Relaxed structures from a DFT study of an adlayer of CH3O on Mo(111)

They can include metastable forms and reference structures, such as a clean host or a free molecule. Learned potentials proposed many of the starting structures, and made any amorphous part.

A slab (C8H24Mo84O8), relaxed in rev-vdW-DF2 with the first 42 atoms held:
124
Lattice="11.7814 0 0 -5.8907 10.203 0 0 0 27.5" pbc="T T F"
Mo 9.257 0.486 6
Mo 1.683 1.943 6
Mo 5.891 3.401 6
Mo -1.683 4.859 6
Mo 2.525 6.316 6
Mo 6.732 7.774 6
Mo -0.841 9.231 6
Mo 6.732 0.972 6.909
Mo -0.841 2.429 6.909
Mo 3.366 3.887 6.909
Mo 7.574 5.344 6.909
Mo 0 6.802 6.909
Mo 4.208 8.26 6.909
Mo -3.366 9.717 6.909
Mo 0 0 7.818
Mo 4.208 1.458 7.818
Mo 8.415 2.915 7.818
Mo 0.842 4.373 7.818
Mo 5.049 5.83 7.818
Mo -2.525 7.288 7.818
Mo 1.683 8.745 7.818
Mo 9.257 0.486 8.727
Mo 1.683 1.943 8.727
Mo 5.891 3.401 8.727
Mo -1.683 4.859 8.727
Mo 2.525 6.316 8.727
Mo 6.732 7.774 8.727
Mo -0.841 9.231 8.727
Mo 6.732 0.972 9.636
Mo -0.841 2.429 9.636
Mo 3.366 3.887 9.636
Mo 7.574 5.344 9.636
Mo 0 6.802 9.636
Mo 4.208 8.26 9.636
Mo -3.366 9.717 9.636
Mo 0 0 10.545
Mo 4.208 1.458 10.545
Mo 8.415 2.915 10.545
Mo 0.842 4.373 10.545
Mo 5.049 5.83 10.545
Mo -2.525 7.288 10.545
Mo 1.683 8.745 10.545
Mo 9.258 0.482 11.465
Mo 1.68 1.943 11.471
Mo 5.881 3.402 11.466
Mo -1.682 4.859 11.468
Mo 2.524 6.319 11.465
Mo 6.732 7.772 11.473
Mo -0.842 9.233 11.469
Mo 6.721 0.979 12.371
Mo -0.855 2.412 12.363
Mo 3.363 3.896 12.36
Mo 7.559 5.322 12.363
Mo 0.001 6.809 12.358
Mo 4.199 8.281 12.363
Mo -3.344 9.705 12.363
Mo 11.777 0.001 13.32
Mo 4.204 1.462 13.322
Mo 8.406 2.905 13.278
Mo 0.83 4.37 13.31
Mo 5.047 5.828 13.318
Mo -2.527 7.263 13.322
Mo 1.68 8.762 13.314
Mo 9.227 0.509 14.232
Mo 1.676 1.938 14.152
Mo 5.901 3.386 14.224
Mo -1.701 4.829 14.182
Mo 2.541 6.318 14.171
Mo 6.725 7.774 14.155
Mo -0.85 9.215 14.208
Mo 6.713 0.977 15.124
Mo -0.844 2.416 15.119
Mo 3.328 3.906 15.086
Mo 7.55 5.29 15.106
Mo 0.028 6.803 15.079
Mo 4.203 8.274 15.081
Mo -3.334 9.684 15.083
Mo 0.005 0.002 15.795
Mo 4.162 1.485 15.812
Mo 0.825 4.406 15.811
Mo 5.031 5.875 15.81
Mo -2.571 7.27 15.802
Mo 1.637 8.751 15.808
Mo 8.37 2.902 15.921
O 8.046 6.1 17.041
O -4.215 10.051 17.036
O 6.879 0.051 17.097
O -0.261 3.12 17.064
O 3.605 3.071 17.076
O 0.472 6.098 17.094
O 4.588 7.493 17.083
H -1.02 9.975 17.599
H 5.295 4.157 17.667
O 8.392 2.727 17.808
H 2.677 7.109 17.867
H -1.203 5.263 18.033
H 1.289 2.174 18.101
C 4.351 3.724 18.085
C -0.031 10.201 18.071
C 0.239 2.491 18.233
C -0.469 6.08 18.16
H -1.015 7.046 18.203
C 3.656 7.542 18.16
H -4.924 8.534 18.284
C -4.166 9.336 18.262
C 7.741 5.884 18.408
H -3.168 8.88 18.398
H -0.372 1.6 18.47
H 3.744 4.523 18.544
H 3.512 8.59 18.479
H 5.801 0.96 18.611
H 7.817 4.81 18.639
H 6.717 6.237 18.63
H 0.17 9.398 18.806
H 8.584 0.977 18.89
H 4.651 3.01 18.875
C 8.486 2.067 19.039
H -3.336 6.445 19.047
H 4.045 6.968 19.022
H 0.173 3.196 19.083
H 0.06 5.945 19.122
H -4.349 10.031 19.103
H 7.582 2.256 19.648
H 9.362 2.435 19.603

A slab (C10H30Mo84O10), relaxed in rev-vdW-DF2 with the first 42 atoms held:
134
Lattice="11.7814 0 0 -5.8907 10.203 0 0 0 27.5" pbc="T T F"
Mo 9.257 0.486 6
Mo 1.683 1.943 6
Mo 5.891 3.401 6
Mo -1.683 4.859 6
Mo 2.525 6.316 6
Mo 6.732 7.774 6
Mo -0.841 9.231 6
Mo 6.732 0.972 6.909
Mo -0.841 2.429 6.909
Mo 3.366 3.887 6.909
Mo 7.574 5.344 6.909
Mo 0 6.802 6.909
Mo 4.208 8.26 6.909
Mo -3.366 9.717 6.909
Mo 0 0 7.818
Mo 4.208 1.458 7.818
Mo 8.415 2.915 7.818
Mo 0.842 4.373 7.818
Mo 5.049 5.83 7.818
Mo -2.525 7.288 7.818
Mo 1.683 8.745 7.818
Mo 9.257 0.486 8.727
Mo 1.683 1.943 8.727
Mo 5.891 3.401 8.727
Mo -1.683 4.859 8.727
Mo 2.525 6.316 8.727
Mo 6.732 7.774 8.727
Mo -0.841 9.231 8.727
Mo 6.732 0.972 9.636
Mo -0.841 2.429 9.636
Mo 3.366 3.887 9.636
Mo 7.574 5.344 9.636
Mo 0 6.802 9.636
Mo 4.208 8.26 9.636
Mo -3.366 9.717 9.636
Mo 0 0 10.545
Mo 4.208 1.458 10.545
Mo 8.415 2.915 10.545
Mo 0.842 4.373 10.545
Mo 5.049 5.83 10.545
Mo -2.525 7.288 10.545
Mo 1.683 8.745 10.545
Mo 9.258 0.478 11.47
Mo 1.674 1.942 11.47
Mo 5.887 3.4 11.454
Mo -1.687 4.859 11.463
Mo 2.521 6.309 11.46
Mo 6.734 7.776 11.469
Mo -0.839 9.228 11.458
Mo -0.849 2.413 12.35
Mo -3.375 9.716 12.348
Mo 6.726 0.984 12.356
Mo 3.381 3.88 12.373
Mo 7.561 5.33 12.359
Mo 0.01 6.793 12.352
Mo 4.216 8.243 12.352
Mo 4.201 1.474 13.274
Mo 8.377 2.906 13.276
Mo 0.836 4.358 13.303
Mo 5.064 5.803 13.28
Mo -2.532 7.281 13.309
Mo 1.686 8.744 13.303
Mo 5.887 10.195 13.323
Mo -0.853 9.253 14.142
Mo 9.244 0.493 14.179
Mo 1.704 1.916 14.183
Mo -1.732 4.82 14.153
Mo 2.546 6.302 14.178
Mo 6.703 7.758 14.191
Mo 5.88 3.405 14.257
Mo 6.702 0.952 15.117
Mo -0.907 2.439 15.068
Mo 7.591 5.351 15.143
Mo 0.015 6.804 15.064
Mo 4.199 8.192 15.08
Mo -3.345 9.698 15.089
Mo 3.34 3.905 15.15
Mo 0.803 4.323 15.783
Mo -2.485 7.289 15.812
Mo 1.721 8.752 15.806
Mo -5.883 10.198 15.784
Mo 4.197 1.465 15.889
Mo 8.407 2.871 15.905
Mo 5.072 5.812 15.911
O 6.988 0.09 17.037
O -0.778 6.673 17.034
O -2.793 9.028 17.048
O -0.201 2.949 17.053
O 2.415 4.173 17.096
O 8.052 6.153 17.059
O 3.409 8.43 17.079
H 1.147 1.352 17.237
H 9.714 0.236 17.483
O 4.176 1.717 17.769
O 8.603 2.716 17.781
O 5.146 5.927 17.797
H 2.52 6.157 17.765
C 0.474 2.014 17.859
H 5.112 9.23 17.946
C 4.012 9.417 17.881
C 2.302 5.139 18.134
H -4.572 8.718 18.096
C -0.367 7.406 18.177
H 0.733 7.521 18.201
H -0.828 8.405 18.175
C -3.548 9.125 18.236
H -2.409 5.127 18.288
C 8.388 5.62 18.324
C 6.74 0.3 18.412
H -0.242 1.408 18.44
H 1.27 5.11 18.537
H 1.164 2.515 18.561
H 4.792 3.485 18.645
H 7.621 4.893 18.631
H -3.603 10.178 18.56
H 5.692 0.06 18.651
H 6.926 1.353 18.661
C 4.311 2.526 18.905
H 3.635 9.374 18.922
H 2.998 4.901 18.953
H -3.059 8.547 19.041
H 1.513 9.858 19.013
C 9.133 2.643 19.073
H -1.698 3.2 19.134
H -3.357 6.437 19.067
C 5.207 6.441 19.093
H -0.674 6.865 19.093
H 6.039 7.16 19.19
H 3.32 2.732 19.346
H 9.319 1.593 19.362
H 4.263 6.955 19.351
H 4.923 2.009 19.667
H 8.423 3.073 19.804
H 5.372 5.626 19.823

A slab (C10H30Mo84O10), relaxed in rev-vdW-DF2 with the first 42 atoms held:
134
Lattice="11.7814 0 0 -5.8907 10.203 0 0 0 27.5" pbc="T T F"
Mo 9.257 0.486 6
Mo 1.683 1.943 6
Mo 5.891 3.401 6
Mo -1.683 4.859 6
Mo 2.525 6.316 6
Mo 6.732 7.774 6
Mo -0.841 9.231 6
Mo 6.732 0.972 6.909
Mo -0.841 2.429 6.909
Mo 3.366 3.887 6.909
Mo 7.574 5.344 6.909
Mo 0 6.802 6.909
Mo 4.208 8.26 6.909
Mo -3.366 9.717 6.909
Mo 0 0 7.818
Mo 4.208 1.458 7.818
Mo 8.415 2.915 7.818
Mo 0.842 4.373 7.818
Mo 5.049 5.83 7.818
Mo -2.525 7.288 7.818
Mo 1.683 8.745 7.818
Mo 9.257 0.486 8.727
Mo 1.683 1.943 8.727
Mo 5.891 3.401 8.727
Mo -1.683 4.859 8.727
Mo 2.525 6.316 8.727
Mo 6.732 7.774 8.727
Mo -0.841 9.231 8.727
Mo 6.732 0.972 9.636
Mo -0.841 2.429 9.636
Mo 3.366 3.887 9.636
Mo 7.574 5.344 9.636
Mo 0 6.802 9.636
Mo 4.208 8.26 9.636
Mo -3.366 9.717 9.636
Mo 0 0 10.545
Mo 4.208 1.458 10.545
Mo 8.415 2.915 10.545
Mo 0.842 4.373 10.545
Mo 5.049 5.83 10.545
Mo -2.525 7.288 10.545
Mo 1.683 8.745 10.545
Mo 9.261 0.487 11.461
Mo 1.679 1.943 11.464
Mo 5.882 3.398 11.464
Mo -1.685 4.861 11.465
Mo 2.528 6.314 11.466
Mo 6.728 7.771 11.463
Mo -0.842 9.228 11.461
Mo -3.347 9.712 12.343
Mo 6.748 0.96 12.356
Mo -0.861 2.438 12.363
Mo 3.36 3.896 12.357
Mo 7.573 5.321 12.352
Mo 0.015 6.792 12.368
Mo 4.195 8.272 12.359
Mo 11.773 0.011 13.299
Mo 4.207 1.456 13.3
Mo 8.407 2.901 13.282
Mo 0.82 4.382 13.285
Mo 5.03 5.822 13.308
Mo -2.515 7.268 13.302
Mo 1.692 8.741 13.285
Mo 6.721 7.766 14.103
Mo 9.221 0.489 14.219
Mo 1.655 1.965 14.157
Mo 5.913 3.376 14.179
Mo -1.688 4.829 14.221
Mo 2.494 6.318 14.216
Mo -0.809 9.218 14.168
Mo -3.337 9.689 15.05
Mo 6.717 0.93 15.136
Mo -0.881 2.426 15.132
Mo 3.325 3.876 15.08
Mo 7.552 5.307 15.071
Mo -0.007 6.814 15.144
Mo 4.223 8.282 15.103
Mo 0.059 0.008 15.788
Mo 4.218 1.509 15.797
Mo 5.096 5.865 15.783
Mo -2.578 7.283 15.789
Mo 8.39 2.906 15.921
Mo 0.849 4.388 15.902
Mo 1.737 8.735 15.915
O -0.395 1.596 17.047
O 7.795 6.267 17.004
O -4.192 9.665 17.014
O 5.816 1.149 17.072
O 3.701 3.128 17.059
O -0.928 7.125 17.057
O 4.567 7.407 17.05
H 5.603 3.857 17.528
O 8.233 2.876 17.809
O 0.999 4.314 17.78
O 1.906 8.646 17.795
C 4.569 3.813 17.939
H 6.352 7.968 17.97
H 2.201 1.184 18.089
H 4.185 4.84 18.12
H -0.528 9.613 18.134
C 2.165 0.084 18.2
C 5.276 7.894 18.183
C 5.703 0.448 18.296
H 9.922 1.046 18.41
C -0.914 1.614 18.359
C 7.93 5.848 18.352
C -0.69 6.716 18.39
H -2.72 9.908 18.441
H 8.772 5.153 18.464
H -0.995 5.669 18.544
H 4.894 8.893 18.452
H 0.381 6.795 18.611
H -1.108 2.653 18.668
H 7.01 5.341 18.687
H 6.677 0.418 18.8
H 4.982 0.976 18.949
H 4.611 3.303 18.921
H -3.687 6.732 18.994
H 5.112 7.216 19.041
H -4.398 10.034 19.041
H -0.183 1.167 19.055
C 1.43 4.144 19.095
H -1.256 7.367 19.083
C 2.226 8.457 19.139
C 7.955 2.739 19.17
H 1.976 3.191 19.204
H 2.692 7.467 19.293
H 6.881 2.896 19.37
H 2.103 4.969 19.396
H 8.226 1.729 19.526
H 2.935 9.231 19.488
H 8.531 3.472 19.764
H 0.565 4.135 19.785
H 1.317 8.518 19.766

A slab (C10H30Mo84O10), relaxed in rev-vdW-DF2 with the first 42 atoms held:
134
Lattice="11.7814 0 0 -5.8907 10.203 0 0 0 27.5" pbc="T T F"
Mo 9.257 0.486 6
Mo 1.683 1.943 6
Mo 5.891 3.401 6
Mo -1.683 4.859 6
Mo 2.525 6.316 6
Mo 6.732 7.774 6
Mo -0.841 9.231 6
Mo 6.732 0.972 6.909
Mo -0.841 2.429 6.909
Mo 3.366 3.887 6.909
Mo 7.574 5.344 6.909
Mo 0 6.802 6.909
Mo 4.208 8.26 6.909
Mo -3.366 9.717 6.909
Mo 0 0 7.818
Mo 4.208 1.458 7.818
Mo 8.415 2.915 7.818
Mo 0.842 4.373 7.818
Mo 5.049 5.83 7.818
Mo -2.525 7.288 7.818
Mo 1.683 8.745 7.818
Mo 9.257 0.486 8.727
Mo 1.683 1.943 8.727
Mo 5.891 3.401 8.727
Mo -1.683 4.859 8.727
Mo 2.525 6.316 8.727
Mo 6.732 7.774 8.727
Mo -0.841 9.231 8.727
Mo 6.732 0.972 9.636
Mo -0.841 2.429 9.636
Mo 3.366 3.887 9.636
Mo 7.574 5.344 9.636
Mo 0 6.802 9.636
Mo 4.208 8.26 9.636
Mo -3.366 9.717 9.636
Mo 0 0 10.545
Mo 4.208 1.458 10.545
Mo 8.415 2.915 10.545
Mo 0.842 4.373 10.545
Mo 5.049 5.83 10.545
Mo -2.525 7.288 10.545
Mo 1.683 8.745 10.545
Mo 9.261 0.487 11.461
Mo 1.679 1.943 11.464
Mo 5.882 3.398 11.464
Mo -1.685 4.861 11.465
Mo 2.528 6.314 11.466
Mo 6.728 7.771 11.463
Mo -0.842 9.228 11.461
Mo -3.347 9.712 12.343
Mo 6.748 0.96 12.356
Mo -0.861 2.438 12.363
Mo 3.36 3.896 12.357
Mo 7.573 5.321 12.352
Mo 0.015 6.792 12.368
Mo 4.195 8.272 12.359
Mo 11.773 0.011 13.3
Mo 4.207 1.456 13.3
Mo 8.407 2.901 13.282
Mo 0.82 4.382 13.285
Mo 5.03 5.822 13.308
Mo -2.515 7.268 13.302
Mo 1.693 8.741 13.285
Mo 6.721 7.766 14.103
Mo 9.221 0.489 14.219
Mo 1.655 1.965 14.157
Mo 5.913 3.376 14.179
Mo -1.688 4.829 14.221
Mo 2.494 6.318 14.216
Mo -0.809 9.218 14.167
Mo -3.337 9.689 15.05
Mo 6.717 0.93 15.136
Mo -0.881 2.426 15.132
Mo 3.325 3.876 15.079
Mo 7.552 5.307 15.071
Mo -0.007 6.814 15.144
Mo 4.223 8.282 15.103
Mo 0.059 0.009 15.789
Mo 4.218 1.509 15.797
Mo 5.096 5.866 15.783
Mo -2.578 7.283 15.789
Mo 8.391 2.905 15.921
Mo 0.85 4.388 15.901
Mo 1.737 8.735 15.914
O -0.394 1.598 17.047
O 7.795 6.266 17.004
O -4.192 9.664 17.014
O 5.816 1.148 17.072
O 3.703 3.128 17.059
O -0.929 7.126 17.057
O 4.567 7.408 17.051
H 5.607 3.852 17.527
O 8.235 2.873 17.809
O 1.002 4.316 17.779
O 1.906 8.646 17.795
C 4.573 3.813 17.938
H 6.352 7.966 17.97
H 2.209 1.178 18.094
H 4.191 4.841 18.117
H -0.53 9.611 18.131
C 2.166 0.078 18.202
C 5.276 7.894 18.183
C 5.7 0.447 18.295
H 9.936 1.055 18.427
C -0.904 1.627 18.363
C 7.93 5.846 18.352
C -0.691 6.716 18.39
H -2.723 9.896 18.446
H 8.772 5.151 18.464
H -0.994 5.668 18.543
H 4.896 8.895 18.451
H 0.379 6.797 18.612
H -1.101 2.667 18.662
H 7.01 5.338 18.686
H 6.673 0.416 18.801
H 4.977 0.974 18.947
H 4.613 3.304 18.921
H -3.688 6.73 18.995
H 5.111 7.217 19.042
H -4.402 10.03 19.04
H -0.165 1.19 19.057
C 1.437 4.15 19.094
H -1.259 7.365 19.083
C 2.227 8.458 19.139
C 7.956 2.735 19.169
H 1.983 3.196 19.204
H 2.692 7.468 19.293
H 6.883 2.896 19.369
H 2.112 4.974 19.39
H 8.224 1.725 19.524
H 2.936 9.231 19.487
H 8.534 3.466 19.765
H 0.574 4.145 19.787
H 1.318 8.52 19.767

A slab (C10H30Mo84O10), relaxed in rev-vdW-DF2 with the first 42 atoms held:
134
Lattice="11.7814 0 0 -5.8907 10.203 0 0 0 27.5" pbc="T T F"
Mo 9.257 0.486 6
Mo 1.683 1.943 6
Mo 5.891 3.401 6
Mo -1.683 4.859 6
Mo 2.525 6.316 6
Mo 6.732 7.774 6
Mo -0.841 9.231 6
Mo 6.732 0.972 6.909
Mo -0.841 2.429 6.909
Mo 3.366 3.887 6.909
Mo 7.574 5.344 6.909
Mo 0 6.802 6.909
Mo 4.208 8.26 6.909
Mo -3.366 9.717 6.909
Mo 0 0 7.818
Mo 4.208 1.458 7.818
Mo 8.415 2.915 7.818
Mo 0.842 4.373 7.818
Mo 5.049 5.83 7.818
Mo -2.525 7.288 7.818
Mo 1.683 8.745 7.818
Mo 9.257 0.486 8.727
Mo 1.683 1.943 8.727
Mo 5.891 3.401 8.727
Mo -1.683 4.859 8.727
Mo 2.525 6.316 8.727
Mo 6.732 7.774 8.727
Mo -0.841 9.231 8.727
Mo 6.732 0.972 9.636
Mo -0.841 2.429 9.636
Mo 3.366 3.887 9.636
Mo 7.574 5.344 9.636
Mo 0 6.802 9.636
Mo 4.208 8.26 9.636
Mo -3.366 9.717 9.636
Mo 0 0 10.545
Mo 4.208 1.458 10.545
Mo 8.415 2.915 10.545
Mo 0.842 4.373 10.545
Mo 5.049 5.83 10.545
Mo -2.525 7.288 10.545
Mo 1.683 8.745 10.545
Mo 9.259 0.487 11.465
Mo 1.682 1.942 11.462
Mo 5.887 3.401 11.472
Mo -1.685 4.86 11.461
Mo 2.526 6.312 11.462
Mo 6.728 7.772 11.46
Mo -0.847 9.232 11.463
Mo -3.368 9.736 12.344
Mo 6.748 0.965 12.355
Mo -0.849 2.436 12.366
Mo 3.36 3.901 12.364
Mo 7.597 5.33 12.354
Mo 0.008 6.784 12.364
Mo 4.181 8.249 12.352
Mo 11.761 0.011 13.302
Mo 4.217 1.468 13.311
Mo 8.421 2.901 13.292
Mo 0.827 4.377 13.282
Mo 5.038 5.815 13.309
Mo -2.521 7.285 13.294
Mo 1.67 8.736 13.276
Mo 6.719 7.767 14.085
Mo 9.225 0.487 14.222
Mo 1.669 1.974 14.171
Mo 5.918 3.392 14.179
Mo -1.673 4.819 14.222
Mo 2.466 6.307 14.231
Mo -0.823 9.219 14.158
Mo -3.388 9.749 15.045
Mo 6.732 0.938 15.129
Mo 3.332 3.893 15.098
Mo 7.599 5.343 15.087
Mo -0.047 6.768 15.145
Mo 4.172 8.244 15.064
Mo -0.826 2.412 15.151
Mo 4.24 1.512 15.818
Mo 5.072 5.91 15.777
Mo -2.561 7.348 15.775
Mo 5.898 10.14 15.793
Mo 8.424 2.95 15.912
Mo 0.866 4.375 15.922
Mo 1.67 8.713 15.892
O 6.709 5.673 17.008
O 5.069 8.592 16.999
O -3.351 8.896 17.017
O 5.866 1.056 17.053
O -0.393 1.538 17.056
O 3.677 3.1 17.073
O -0.984 6.997 17.097
O 8.33 3.097 17.803
H 5.559 3.685 17.763
O 1.056 4.28 17.8
O 1.621 8.495 17.766
H -1.685 5.2 17.898
C 4.491 3.757 18.024
H 4.207 4.834 18.074
H 6.997 7.419 18.1
H 3.052 0.328 18.205
C -1.231 6.158 18.216
C 6.952 6.328 18.242
H -1.656 9.17 18.185
C -2.727 9.429 18.176
C 4.582 8.636 18.332
C 6.219 0.916 18.414
C -0.845 1.687 18.385
H 3.764 9.363 18.433
H 7.311 0.85 18.511
H 9.933 1.249 18.512
H -0.899 2.755 18.636
H 4.2 7.644 18.625
H -0.294 5.936 18.74
H 7.901 5.974 18.666
H -0.113 10.2 18.831
H -1.912 6.683 18.911
H 5.854 1.776 18.997
H 4.322 3.329 19.03
H 6.141 6.084 18.954
C 1.484 7.958 19.046
H 5.408 8.911 19.013
H -0.139 1.188 19.073
H 1.876 2.884 19.075
C 1.468 3.91 19.08
H 1.793 6.898 19.06
H -3.207 9.009 19.081
C 8.245 3.356 19.173
H 7.248 3.748 19.438
H 0.434 8.021 19.38
H 9.004 4.098 19.482
H 2.249 4.596 19.453
H 8.417 2.432 19.756
H 0.616 3.948 19.785
H 2.108 8.518 19.769

A slab (C12H36Mo84O12), relaxed in rev-vdW-DF2 with the first 42 atoms held:
144
Lattice="11.7814 0 0 -5.8907 10.203 0 0 0 27.5" pbc="T T F"
Mo 9.257 0.486 6
Mo 1.683 1.943 6
Mo 5.891 3.401 6
Mo -1.683 4.859 6
Mo 2.525 6.316 6
Mo 6.732 7.774 6
Mo -0.841 9.231 6
Mo 6.732 0.972 6.909
Mo -0.841 2.429 6.909
Mo 3.366 3.887 6.909
Mo 7.574 5.344 6.909
Mo 0 6.802 6.909
Mo 4.208 8.26 6.909
Mo -3.366 9.717 6.909
Mo 0 0 7.818
Mo 4.208 1.458 7.818
Mo 8.415 2.915 7.818
Mo 0.842 4.373 7.818
Mo 5.049 5.83 7.818
Mo -2.525 7.288 7.818
Mo 1.683 8.745 7.818
Mo 9.257 0.486 8.727
Mo 1.683 1.943 8.727
Mo 5.891 3.401 8.727
Mo -1.683 4.859 8.727
Mo 2.525 6.316 8.727
Mo 6.732 7.774 8.727
Mo -0.841 9.231 8.727
Mo 6.732 0.972 9.636
Mo -0.841 2.429 9.636
Mo 3.366 3.887 9.636
Mo 7.574 5.344 9.636
Mo 0 6.802 9.636
Mo 4.208 8.26 9.636
Mo -3.366 9.717 9.636
Mo 0 0 10.545
Mo 4.208 1.458 10.545
Mo 8.415 2.915 10.545
Mo 0.842 4.373 10.545
Mo 5.049 5.83 10.545
Mo -2.525 7.288 10.545
Mo 1.683 8.745 10.545
Mo -0.852 9.239 11.446
Mo 9.247 0.48 11.463
Mo 1.682 1.945 11.461
Mo 5.899 3.406 11.466
Mo -1.696 4.844 11.469
Mo 2.535 6.313 11.452
Mo 6.736 7.765 11.468
Mo -0.006 6.778 12.309
Mo -3.399 9.721 12.344
Mo 6.723 0.995 12.362
Mo -0.853 2.392 12.352
Mo 3.402 3.873 12.366
Mo 7.551 5.323 12.395
Mo 4.224 8.26 12.359
Mo 4.193 1.491 13.284
Mo 8.387 2.888 13.309
Mo 0.855 4.344 13.267
Mo 5.08 5.827 13.301
Mo -2.545 7.28 13.288
Mo 1.672 8.744 13.283
Mo 5.874 10.19 13.286
Mo 2.561 6.301 14.123
Mo -0.896 9.279 14.076
Mo 9.247 0.485 14.218
Mo 1.674 1.918 14.19
Mo -1.737 4.786 14.154
Mo 6.714 7.758 14.221
Mo 5.874 3.384 14.365
Mo -0.001 6.728 14.936
Mo 6.65 0.847 15.13
Mo -0.82 2.388 15.103
Mo 3.328 3.928 15.13
Mo 4.141 8.269 15.125
Mo -3.397 9.717 15.086
Mo 7.67 5.401 15.251
Mo 0.845 4.376 15.763
Mo -2.391 7.324 15.786
Mo 1.523 8.661 15.77
Mo 4.098 1.46 15.896
Mo 8.504 2.657 15.934
Mo 5.04 6 15.887
Mo 5.884 10.179 15.942
O 6.725 3.822 16.347
O -0.237 7.504 16.912
O -0.382 3.333 17.024
O 3.073 8.071 17.023
O -2.774 8.979 16.979
O 6.925 0.024 17.081
O 2.45 4.14 17.08
O -3.412 6.086 17.147
C 6.14 3.518 17.622
H 5.093 3.836 17.624
O 3.861 1.552 17.784
O 8.703 2.33 17.817
H 6.188 2.433 17.761
O 5.269 6.238 17.775
O -5.85 10.165 17.841
H -2.078 4.71 17.971
H -0.082 5.723 18.003
H 2.896 5.883 18.13
C 0.129 6.803 18.094
H -0.691 9.668 18.103
C 3.389 8.708 18.245
H 3.294 9.802 18.151
H 0.965 2.406 18.298
C -0.039 2.861 18.309
C 2.714 4.811 18.299
C -2.835 5.452 18.274
H 1.201 6.939 18.293
H -4.156 8.242 18.331
C -3.258 8.878 18.298
C 0.325 10.042 18.292
H 6.705 4.032 18.402
H 4.413 8.45 18.514
H -0.778 2.122 18.622
H -3.495 9.877 18.673
H 6.158 0.79 18.843
H 3.603 4.384 18.783
H 8.174 4.944 18.872
H -2.373 6.215 18.922
H -2.474 8.432 18.941
H 0.868 9.323 18.927
H -0.052 3.704 19.028
H 1.86 4.68 18.985
H -0.441 7.197 18.955
H 2.709 8.345 19.041
C 5.576 6.276 19.132
C 3.77 1.786 19.152
C 8.569 2.182 19.195
C 5.912 10.148 19.24
H 6.564 6.741 19.302
H 2.775 2.183 19.421
H 8.811 1.149 19.505
H 7.538 2.391 19.536
H 4.528 2.523 19.486
H 10.807 0.222 19.625
H 5.603 5.259 19.57
H 6.16 9.146 19.627
H 0.755 0.659 19.654
H 3.94 0.854 19.723
H 9.245 2.872 19.734
H 4.816 6.847 19.696
